Relaxed structures: Fm-3m CoSi2(110) on R32 Ga7Te10(01-12)

8 cells of CoSi2(110) on 1 of Ga7Te10(01-12), with [001] along [01-1-1]; the film is strained by −3.7% and −4.2% in the plane and +2.9% along its normal. The learned potential PET-MAD placed the film on the substrate, for up to three pairs of terminations. DFT then relaxed up to 6 Å on each side of the interface, with the rest of the substrate held and the rest of the film rigid, and the same atoms of each slab alone.

The interface (56 Co, 56 Ga, 112 Si and 80 Te atoms), relaxed in r2SCAN+rVV10:
304
Lattice="10.2237 0 0 0 14.3833 0 0 0 56" pbc="T T F"
Te 0.302 5.993 7.026
Ga 4.647 3.674 7.92
Te 7.864 12.611 7.857
Ga 9.065 10.288 8.136
Te 7.324 8.446 8.248
Te 8.714 2.454 8.267
Te 1.292 10.125 8.523
Te 4.728 0.679 8.628
Ga 9.472 0.109 8.711
Ga 1.19 7.513 8.779
Te 3.774 7.214 9.366
Te 2.015 3.575 9.497
Ga 6.684 1.876 9.844
Te 4.523 11.44 9.997
Te 1.132 13.74 10.304
Ga 6.935 12.198 10.399
Ga 2.994 1.349 10.487
Te 6.25 4.316 10.67
Ga 8.119 8.37 10.71
Ga 3.726 4.992 10.839
Te 10.017 6.6 10.972
Ga 4.259 9.128 11.125
Te 8.829 10.8 11.65
Te 7.218 0.077 11.775
Ga 9.834 0.29 12.315
Te 9.843 2.925 12.366
Te 6.194 7.913 12.482
Te 2.182 9.566 12.76
Te 3.702 1.228 12.991
Ga 1.039 7.192 13.228
Te 3.054 5.436 13.386
Ga 1.985 3.023 13.619
Ga 7.157 10.139 13.61
Te 5.43 11.927 14.232
Te 0.318 13.109 14.232
Ga 8.876 3.023 14.844
Ga 3.703 10.139 14.854
Te 7.806 5.436 15.077
Ga 9.821 7.192 15.235
Te 7.158 1.228 15.472
Te 8.678 9.566 15.703
Te 4.666 7.913 15.981
Te 1.009 2.889 16.101
Ga 1.062 0.242 16.184
Te 3.673 0 16.678
Te 2.024 10.773 16.829
Te 4.481 4.233 17.221
Ga 6.587 9.157 17.315
Te 0.924 6.572 17.477
Ga 6.927 4.984 17.559
Ga 2.798 8.413 17.822
Ga 7.956 1.222 17.908
Ga 3.827 12.176 18.17
Te 9.83 13.764 18.252
Ga 4.167 1.965 18.415
Te 6.273 11.425 18.508
Te 8.73 3.581 18.9
Te 7.081 7.192 19.051
Ga 9.692 7.434 19.545
Te 9.745 10.081 19.628
Te 6.088 0.721 19.748
Te 2.076 2.375 20.026
Te 3.596 8.42 20.256
Ga 0.933 0 20.494
Te 2.948 12.628 20.652
Ga 7.051 2.947 20.875
Ga 1.878 10.214 20.885
Te 5.324 4.735 21.497
Te 0.212 5.918 21.497
Ga 3.597 2.947 22.119
Ga 8.77 10.214 22.11
Te 7.7 12.628 22.343
Ga 9.715 0 22.501
Te 7.052 8.42 22.738
Te 8.572 2.375 22.969
Te 4.56 0.721 23.247
Te 0.903 10.081 23.366
Ga 0.956 7.434 23.45
Te 3.567 7.192 23.944
Te 1.918 3.581 24.095
Te 4.375 11.425 24.487
Ga 6.481 1.965 24.58
Te 0.818 13.764 24.742
Ga 6.821 12.176 24.825
Ga 2.692 1.222 25.087
Ga 7.85 8.413 25.173
Ga 3.721 4.984 25.436
Te 9.724 6.572 25.518
Ga 4.061 9.157 25.68
Te 6.167 4.233 25.774
Te 8.624 10.773 26.165
Te 6.975 0 26.317
Ga 9.586 0.242 26.811
Te 9.639 2.889 26.894
Te 5.982 7.913 27.014
Te 1.97 9.566 27.292
Te 3.49 1.228 27.522
Ga 0.827 7.192 27.76
Te 2.842 5.436 27.918
Ga 6.945 10.139 28.141
Ga 1.772 3.023 28.151
Te 5.218 11.927 28.763
Te 0.106 13.109 28.763
Ga 8.664 3.023 29.376
Ga 3.491 10.139 29.385
Te 7.594 5.436 29.609
Ga 9.609 7.192 29.767
Te 6.946 1.228 30.004
Te 8.466 9.566 30.235
Te 0.792 2.904 30.642
Te 4.391 7.924 30.551
Ga 0.806 0.255 30.728
Te 3.433 0.046 31.145
Te 1.814 10.814 31.363
Ga 6.366 9.203 31.753
Te 4.212 4.219 31.911
Ga 6.698 4.897 32.033
Te 0.562 6.591 32.101
Ga 7.723 1.206 32.405
Ga 2.393 8.375 32.352
Ga 3.718 12.211 32.57
Te 9.572 13.779 32.834
Ga 3.924 1.897 32.996
Te 6.152 11.466 32.972
Te 8.514 3.56 33.411
Te 6.724 7.155 33.376
Te 5.843 0.54 34.159
Te 3.749 8.882 34.642
Te 2.117 2.342 34.902
Te 9.241 9.311 34.856
Te 2.422 12.58 34.914
Ga 0.581 0.172 35.067
Ga 8.701 6.61 35.145
Ga 7.25 2.351 35.432
Te 4.545 5.61 35.465
Ga 1.46 9.971 35.458
Co 3.13 9.224 37.194
Si 9.599 0.235 37.34
Co 3.138 2.015 37.27
Co 8.365 5.736 37.319
Co 8.369 9.337 37.272
Co 3.194 12.876 37.316
Co 8.281 2.08 37.44
Si 4.504 3.766 37.423
Si 4.506 7.464 37.431
Si 6.98 7.531 37.423
Si 6.87 11.046 37.415
Si 4.523 11.05 37.45
Si 7.006 0.218 37.516
Si 4.589 0.264 37.45
Si 9.642 3.876 37.465
Si 7.004 3.963 37.467
Co 3.149 5.621 37.485
Si 1.825 7.401 37.49
Si 9.729 11.109 37.526
Co 8.287 12.774 37.46
Si 1.844 0.24 37.561
Si 1.824 3.869 37.553
Si 9.688 7.501 37.562
Si 1.891 11.089 37.609
Si 4.4 2.047 39.315
Si 1.952 2.06 39.333
Co 5.735 3.875 39.325
Si 7.086 5.692 39.311
Si 9.527 5.657 39.345
Co 5.734 7.469 39.337
Si 1.965 9.232 39.325
Si 4.382 9.26 39.291
Si 7.087 9.276 39.301
Si 9.524 9.29 39.342
Si 4.411 12.857 39.313
Co 0.591 0.261 39.355
Co 5.746 0.27 39.426
Si 7.069 2.074 39.371
Si 9.51 2.065 39.362
Si 1.939 5.665 39.414
Si 4.396 5.662 39.381
Co 5.704 11.031 39.419
Si 7.05 12.819 39.37
Si 9.515 12.836 39.384
Si 1.972 12.877 39.376
Co 0.615 3.848 39.463
Co 0.62 7.475 39.477
Co 0.674 11.055 39.47
Si 1.838 0.278 41.297
Si 4.517 0.278 41.326
Si 6.977 0.272 41.324
Si 9.608 0.274 41.307
Co 3.183 2.064 41.282
Co 8.286 2.077 41.321
Si 1.865 3.867 41.34
Si 4.518 3.858 41.288
Si 6.957 3.873 41.282
Si 9.604 3.872 41.344
Co 3.198 5.661 41.33
Co 8.28 5.676 41.289
Si 1.873 7.457 41.348
Si 4.519 7.463 41.292
Si 6.956 7.475 41.288
Co 3.191 9.256 41.268
Co 8.29 9.264 41.286
Si 4.5 11.066 41.332
Si 6.956 11.051 41.311
Si 9.625 11.058 41.331
Co 8.287 12.846 41.317
Co 3.19 12.875 41.297
Si 9.61 7.464 41.353
Si 1.88 11.062 41.363
Co 0.628 0.274 43.246
Co 5.74 0.274 43.246
Si 1.948 2.071 43.247
Si 4.419 2.071 43.246
Si 7.06 2.071 43.247
Si 9.531 2.071 43.246
Co 0.628 3.869 43.246
Co 5.74 3.869 43.246
Si 1.948 5.667 43.247
Si 4.419 5.667 43.246
Si 7.06 5.667 43.247
Si 9.531 5.667 43.246
Co 0.628 7.465 43.246
Co 5.74 7.465 43.246
Si 1.948 9.263 43.247
Si 4.419 9.263 43.246
Si 7.06 9.263 43.247
Si 9.531 9.263 43.246
Co 0.628 11.061 43.246
Co 5.74 11.061 43.246
Si 1.948 12.859 43.247
Si 4.419 12.858 43.246
Si 7.06 12.859 43.247
Si 9.531 12.858 43.246
Si 1.869 0.272 45.141
Si 4.497 0.272 45.138
Si 6.981 0.272 45.141
Si 9.609 0.272 45.138
Si 1.869 3.868 45.141
Si 4.497 3.868 45.138
Si 6.981 3.868 45.141
Si 9.609 3.868 45.138
Si 1.869 7.464 45.141
Si 4.497 7.464 45.138
Si 6.981 7.464 45.141
Si 9.609 7.464 45.138
Si 1.869 11.059 45.141
Si 4.497 11.059 45.138
Si 6.981 11.059 45.141
Si 9.609 11.059 45.138
Co 3.183 2.069 45.199
Co 8.295 2.069 45.199
Co 3.183 5.665 45.199
Co 8.295 5.665 45.199
Co 3.183 9.261 45.199
Co 8.295 9.261 45.199
Co 3.183 12.856 45.199
Co 8.295 12.856 45.199
Co 0.622 0.275 47.017
Co 5.734 0.275 47.017
Co 0.622 3.871 47.017
Co 5.734 3.871 47.017
Co 0.622 7.466 47.017
Co 5.734 7.466 47.017
Co 0.622 11.062 47.017
Co 5.734 11.062 47.017
Si 1.949 2.073 47.133
Si 4.41 2.073 47.136
Si 7.061 2.073 47.133
Si 9.521 2.073 47.136
Si 1.949 5.669 47.133
Si 4.41 5.669 47.136
Si 7.061 5.669 47.133
Si 9.521 5.669 47.136
Si 1.949 9.265 47.133
Si 4.41 9.265 47.136
Si 7.061 9.265 47.133
Si 9.521 9.265 47.136
Si 1.949 12.861 47.133
Si 4.41 12.861 47.136
Si 7.061 12.861 47.133
Si 9.521 12.861 47.136
Si 1.823 0.275 48.999
Si 4.529 0.276 48.994
Si 6.935 0.275 48.999
Si 9.641 0.276 48.994
Co 3.176 2.073 49.035
Co 8.287 2.073 49.035
Si 1.823 3.871 48.999
Si 4.529 3.872 48.994
Si 6.935 3.871 48.999
Si 9.641 3.872 48.994
Co 3.176 5.669 49.035
Co 8.287 5.669 49.035
Si 1.823 7.467 48.999
Si 4.529 7.468 48.994
Si 6.935 7.467 48.999
Si 9.641 7.468 48.994
Co 3.176 9.265 49.035
Co 8.287 9.265 49.035
Si 1.823 11.062 48.999
Si 4.529 11.064 48.994
Si 6.935 11.062 48.999
Si 9.641 11.064 48.994
Co 3.176 12.861 49.035
Co 8.287 12.861 49.035

The strained slab of Fm-3m CoSi2(110) alone (56 Co and 112 Si atoms), relaxed in r2SCAN+rVV10:
168
Lattice="10.2237 0 0 0 14.3833 0 0 0 25.6" pbc="T T F"
Si 1.681 0.277 6.989
Si 4.685 0.277 6.989
Si 7.029 0.266 7.021
Si 9.561 0.265 7.021
Co 3.183 1.954 6.971
Co 8.295 2.171 6.972
Si 1.912 3.862 7.02
Si 4.455 3.862 7.019
Si 6.811 3.872 6.993
Si 9.779 3.872 6.992
Co 8.295 5.573 6.969
Co 3.183 5.765 6.969
Si 1.7 7.466 6.993
Si 4.667 7.467 6.992
Si 7.024 7.476 7.02
Si 9.566 7.476 7.019
Co 3.183 9.167 6.972
Co 8.295 9.385 6.972
Si 1.917 11.072 7.021
Si 4.449 11.073 7.021
Si 6.793 11.061 6.989
Si 9.797 11.061 6.989
Co 8.295 12.739 6.971
Co 3.183 12.982 6.97
Si 1.954 2.034 8.893
Si 4.413 2.034 8.892
Si 7.067 2.11 8.89
Si 9.523 2.11 8.89
Si 7.067 5.633 8.889
Si 9.524 5.633 8.888
Si 1.955 5.706 8.888
Si 4.412 5.705 8.888
Si 1.956 9.228 8.89
Si 4.411 9.228 8.889
Si 7.065 9.305 8.893
Si 9.525 9.305 8.892
Si 7.066 12.82 8.892
Si 9.524 12.82 8.892
Si 1.954 12.901 8.892
Si 4.412 12.901 8.891
Co 0.559 0.274 9.004
Co 5.807 0.275 9.003
Co 0.692 3.871 9.001
Co 5.675 3.871 9.001
Co 0.563 7.467 9.001
Co 5.803 7.467 9.001
Co 0.695 11.064 9.003
Co 5.671 11.064 9.004
Si 1.836 0.276 10.875
Si 4.532 0.276 10.876
Si 6.993 0.276 10.905
Si 9.599 0.276 10.907
Co 3.184 2.055 10.855
Co 8.296 2.093 10.855
Si 1.88 3.871 10.903
Si 4.488 3.871 10.905
Si 6.948 3.872 10.874
Si 9.644 3.872 10.875
Co 3.184 5.688 10.853
Co 8.296 5.651 10.853
Si 1.836 7.467 10.874
Si 4.532 7.467 10.875
Si 6.992 7.467 10.903
Si 9.6 7.467 10.905
Co 3.184 9.245 10.855
Co 8.296 9.283 10.855
Si 1.881 11.062 10.906
Si 4.487 11.062 10.907
Si 6.948 11.063 10.875
Si 9.644 11.062 10.876
Co 8.296 12.842 10.854
Co 3.184 12.879 10.854
Co 0.629 0.275 12.813
Co 5.741 0.275 12.813
Si 1.949 2.073 12.813
Si 4.42 2.073 12.813
Si 7.061 2.073 12.813
Si 9.532 2.073 12.813
Co 0.629 3.871 12.813
Co 5.741 3.871 12.813
Si 1.949 5.669 12.813
Si 4.42 5.669 12.813
Si 7.061 5.669 12.813
Si 9.532 5.669 12.813
Co 0.629 7.467 12.813
Co 5.741 7.467 12.813
Si 1.949 9.264 12.813
Si 4.42 9.264 12.813
Si 7.061 9.264 12.813
Si 9.532 9.264 12.813
Co 0.629 11.063 12.813
Co 5.741 11.063 12.813
Si 1.949 12.86 12.813
Si 4.42 12.86 12.813
Si 7.061 12.86 12.813
Si 9.532 12.86 12.813
Si 1.87 0.274 14.708
Si 4.498 0.274 14.705
Si 6.982 0.274 14.708
Si 9.61 0.274 14.705
Si 1.87 3.869 14.708
Si 4.498 3.869 14.705
Si 6.982 3.869 14.708
Si 9.61 3.869 14.705
Si 1.87 7.465 14.708
Si 4.498 7.465 14.705
Si 6.982 7.465 14.708
Si 9.61 7.465 14.705
Si 1.87 11.061 14.708
Si 4.498 11.061 14.705
Si 6.982 11.061 14.708
Si 9.61 11.061 14.705
Co 3.184 2.071 14.766
Co 8.296 2.071 14.766
Co 3.184 5.666 14.766
Co 8.296 5.666 14.766
Co 3.184 9.262 14.766
Co 8.296 9.262 14.766
Co 3.184 12.858 14.766
Co 8.296 12.858 14.766
Co 0.623 0.277 16.584
Co 5.734 0.277 16.584
Co 0.623 3.872 16.584
Co 5.734 3.872 16.584
Co 0.623 7.468 16.584
Co 5.734 7.468 16.584
Co 0.623 11.064 16.584
Co 5.734 11.064 16.584
Si 1.95 2.075 16.7
Si 4.41 2.075 16.703
Si 7.062 2.075 16.7
Si 9.522 2.075 16.703
Si 1.95 5.671 16.7
Si 4.41 5.671 16.703
Si 7.062 5.671 16.7
Si 9.522 5.671 16.703
Si 1.95 9.267 16.7
Si 4.41 9.267 16.703
Si 7.062 9.267 16.7
Si 9.522 9.267 16.703
Si 1.95 12.862 16.7
Si 4.41 12.863 16.703
Si 7.062 12.862 16.7
Si 9.522 12.863 16.703
Si 1.824 0.277 18.566
Si 4.53 0.278 18.56
Si 6.936 0.277 18.566
Si 9.642 0.278 18.56
Co 3.176 2.075 18.602
Co 8.288 2.075 18.602
Si 1.824 3.873 18.566
Si 4.53 3.874 18.56
Si 6.936 3.873 18.566
Si 9.642 3.874 18.56
Co 3.176 5.671 18.602
Co 8.288 5.671 18.602
Si 1.824 7.468 18.566
Si 4.53 7.47 18.56
Si 6.936 7.468 18.566
Si 9.642 7.47 18.56
Co 3.176 9.267 18.602
Co 8.288 9.267 18.602
Si 1.824 11.064 18.566
Si 4.53 11.066 18.56
Si 6.936 11.064 18.566
Si 9.642 11.066 18.56
Co 3.176 12.863 18.602
Co 8.288 12.863 18.602
